Relaxed structures: Ti2PdCu2

One point defect at a time was put into Ti2PdCu2: Ti vacancy (10-fold site); Ti-on-Pd antisite. The perfect cell has 40 atoms. Its lattice was held, and the atoms relaxed.

Ti2PdCu2 (P4/nmm), relaxed in PBEsol:
{"group": "P4/nmm", "origin": 2, "cell": {"a": 3.168, "c": 13.866}, "sites": [["Cu", "2c", 0.25, 0.25, 0.4569], ["Cu", "2c", 0.25, 0.25, 0.8441], ["Pd", "2c", 0.25, 0.25, 0.2595], ["Ti", "2c", 0.25, 0.25, 0.0594], ["Ti", "2c", 0.25, 0.25, 0.6437]]}

Ti2PdCu2 (P4/nmm), relaxed in r2SCAN+D3(BJ):
{"group": "P4/nmm", "origin": 2, "cell": {"a": 3.163, "c": 13.88}, "sites": [["Cu", "2c", 0.25, 0.25, 0.4572], ["Cu", "2c", 0.25, 0.25, 0.844], ["Pd", "2c", 0.25, 0.25, 0.2595], ["Ti", "2c", 0.25, 0.25, 0.0595], ["Ti", "2c", 0.25, 0.25, 0.6435]]}

A neutral Ti vacancy (10-fold site) in Ti2PdCu2 (P4/nmm), 40-atom cell, relaxed in r2SCAN:
{"group": "I4mm", "cell": {"a": 6.373, "c": 27.932}, "sites": [["Cu", "2a", 0, 0, 0.229], ["Cu", "2a", 0, 0, 0.4238], ["Cu", "2a", 0, 0, 0.7301], ["Cu", "2a", 0, 0, 0.9181], ["Cu", "4b", 0, 0.5, 0.2294], ["Cu", "4b", 0, 0.5, 0.4208], ["Cu", "8c", 0.2428, 0.2428, 0.2723], ["Cu", "8c", 0.2495, 0.2495, 0.5782], ["Pd", "2a", 0, 0, 0.1295], ["Pd", "2a", 0, 0, 0.6307], ["Pd", "4b", 0, 0.5, 0.1305], ["Pd", "8c", 0.2373, 0.2373, 0.3687], ["Ti", "2a", 0, 0, 0.0292], ["Ti", "2a", 0, 0, 0.5298], ["Ti", "2a", 0, 0, 0.8229], ["Ti", "4b", 0, 0.5, 0.0296], ["Ti", "4b", 0, 0.5, 0.322], ["Ti", "8c", 0.2486, 0.2486, 0.1788], ["Ti", "8c", 0.2499, 0.2499, 0.4696]]}

A neutral Ti vacancy (10-fold site) in Ti2PdCu2 (P4/nmm), 40-atom cell, relaxed in PBEsol:
{"group": "I4mm", "cell": {"a": 6.335, "c": 27.732}, "sites": [["Cu", "2a", 0, 0, 0.2285], ["Cu", "2a", 0, 0, 0.4244], ["Cu", "2a", 0, 0, 0.7301], ["Cu", "2a", 0, 0, 0.9181], ["Cu", "4b", 0, 0.5, 0.2293], ["Cu", "4b", 0, 0.5, 0.421], ["Cu", "8c", 0.2419, 0.2419, 0.2725], ["Cu", "8c", 0.2494, 0.2494, 0.578], ["Pd", "2a", 0, 0, 0.1292], ["Pd", "2a", 0, 0, 0.6304], ["Pd", "4b", 0, 0.5, 0.1303], ["Pd", "8c", 0.2366, 0.2366, 0.3689], ["Ti", "2a", 0, 0, 0.0291], ["Ti", "2a", 0, 0, 0.5295], ["Ti", "2a", 0, 0, 0.823], ["Ti", "4b", 0, 0.5, 0.0295], ["Ti", "4b", 0, 0.5, 0.322], ["Ti", "8c", 0.2488, 0.2488, 0.1788], ["Ti", "8c", 0.2496, 0.2496, 0.9697]]}

A neutral Ti vacancy (10-fold site) in Ti2PdCu2 (P4/nmm), 40-atom cell, relaxed in r2SCAN+D3(BJ):
{"group": "I4mm", "cell": {"a": 6.326, "c": 27.759}, "sites": [["Cu", "2a", 0, 0, 0.2289], ["Cu", "2a", 0, 0, 0.4241], ["Cu", "2a", 0, 0, 0.7303], ["Cu", "2a", 0, 0, 0.9179], ["Cu", "4b", 0, 0.5, 0.2294], ["Cu", "4b", 0, 0.5, 0.4209], ["Cu", "8c", 0.2414, 0.2414, 0.2724], ["Cu", "8c", 0.2494, 0.2494, 0.578], ["Pd", "2a", 0, 0, 0.1293], ["Pd", "2a", 0, 0, 0.6305], ["Pd", "4b", 0, 0.5, 0.1303], ["Pd", "8c", 0.2364, 0.2364, 0.3687], ["Ti", "2a", 0, 0, 0.0291], ["Ti", "2a", 0, 0, 0.5296], ["Ti", "2a", 0, 0, 0.8227], ["Ti", "4b", 0, 0.5, 0.0295], ["Ti", "4b", 0, 0.5, 0.3218], ["Ti", "8c", 0.2487, 0.2487, 0.179], ["Ti", "8c", 0.2498, 0.2498, 0.9697]]}

A neutral Ti-on-Pd antisite in Ti2PdCu2 (P4/nmm), 40-atom cell, relaxed in r2SCAN:
{"group": "I4mm", "cell": {"a": 6.373, "c": 27.932}, "sites": [["Cu", "2a", 0, 0, 0.2285], ["Cu", "2a", 0, 0, 0.4219], ["Cu", "2a", 0, 0, 0.7294], ["Cu", "2a", 0, 0, 0.9219], ["Cu", "4b", 0, 0.5, 0.2294], ["Cu", "4b", 0, 0.5, 0.422], ["Cu", "8c", 0.2491, 0.2491, 0.0776], ["Cu", "8c", 0.2493, 0.2493, 0.2723], ["Pd", "2a", 0, 0, 0.6287], ["Pd", "4b", 0, 0.5, 0.1301], ["Pd", "8c", 0.2499, 0.2499, 0.3703], ["Ti", "2a", 0, 0, 0.0268], ["Ti", "2a", 0, 0, 0.1262], ["Ti", "2a", 0, 0, 0.3222], ["Ti", "2a", 0, 0, 0.5288], ["Ti", "2a", 0, 0, 0.8226], ["Ti", "4b", 0, 0.5, 0.0303], ["Ti", "4b", 0, 0.5, 0.3223], ["Ti", "8c", 0.2491, 0.2491, 0.4698], ["Ti", "8c", 0.2498, 0.2498, 0.6788]]}

A neutral Ti-on-Pd antisite in Ti2PdCu2 (P4/nmm), 40-atom cell, relaxed in PBEsol:
{"group": "I4mm", "cell": {"a": 6.335, "c": 27.732}, "sites": [["Cu", "2a", 0, 0, 0.2285], ["Cu", "2a", 0, 0, 0.4221], ["Cu", "2a", 0, 0, 0.7291], ["Cu", "2a", 0, 0, 0.922], ["Cu", "4b", 0, 0.5, 0.2292], ["Cu", "4b", 0, 0.5, 0.4222], ["Cu", "8c", 0.2493, 0.2493, 0.0775], ["Cu", "8c", 0.2495, 0.2495, 0.2723], ["Pd", "2a", 0, 0, 0.6285], ["Pd", "4b", 0, 0.5, 0.1299], ["Pd", "8c", 0.2498, 0.2498, 0.3706], ["Ti", "2a", 0, 0, 0.0268], ["Ti", "2a", 0, 0, 0.1265], ["Ti", "2a", 0, 0, 0.3222], ["Ti", "2a", 0, 0, 0.5287], ["Ti", "2a", 0, 0, 0.8225], ["Ti", "4b", 0, 0.5, 0.0301], ["Ti", "4b", 0, 0.5, 0.3222], ["Ti", "8c", 0.2491, 0.2491, 0.4701], ["Ti", "8c", 0.25, 0.25, 0.6786]]}

A neutral Ti-on-Pd antisite in Ti2PdCu2 (P4/nmm), 40-atom cell, relaxed in r2SCAN+D3(BJ):
{"group": "I4mm", "cell": {"a": 6.326, "c": 27.759}, "sites": [["Cu", "2a", 0, 0, 0.2286], ["Cu", "2a", 0, 0, 0.422], ["Cu", "2a", 0, 0, 0.7293], ["Cu", "2a", 0, 0, 0.922], ["Cu", "4b", 0, 0.5, 0.2294], ["Cu", "4b", 0, 0.5, 0.4221], ["Cu", "8c", 0.2491, 0.2491, 0.0775], ["Cu", "8c", 0.2493, 0.2493, 0.2722], ["Pd", "2a", 0, 0, 0.6285], ["Pd", "4b", 0, 0.5, 0.1299], ["Pd", "8c", 0.2499, 0.2499, 0.3705], ["Ti", "2a", 0, 0, 0.0268], ["Ti", "2a", 0, 0, 0.1263], ["Ti", "2a", 0, 0, 0.322], ["Ti", "2a", 0, 0, 0.5288], ["Ti", "2a", 0, 0, 0.8224], ["Ti", "4b", 0, 0.5, 0.0302], ["Ti", "4b", 0, 0.5, 0.3222], ["Ti", "8c", 0.2492, 0.2492, 0.47], ["Ti", "8c", 0.25, 0.25, 0.1788]]}
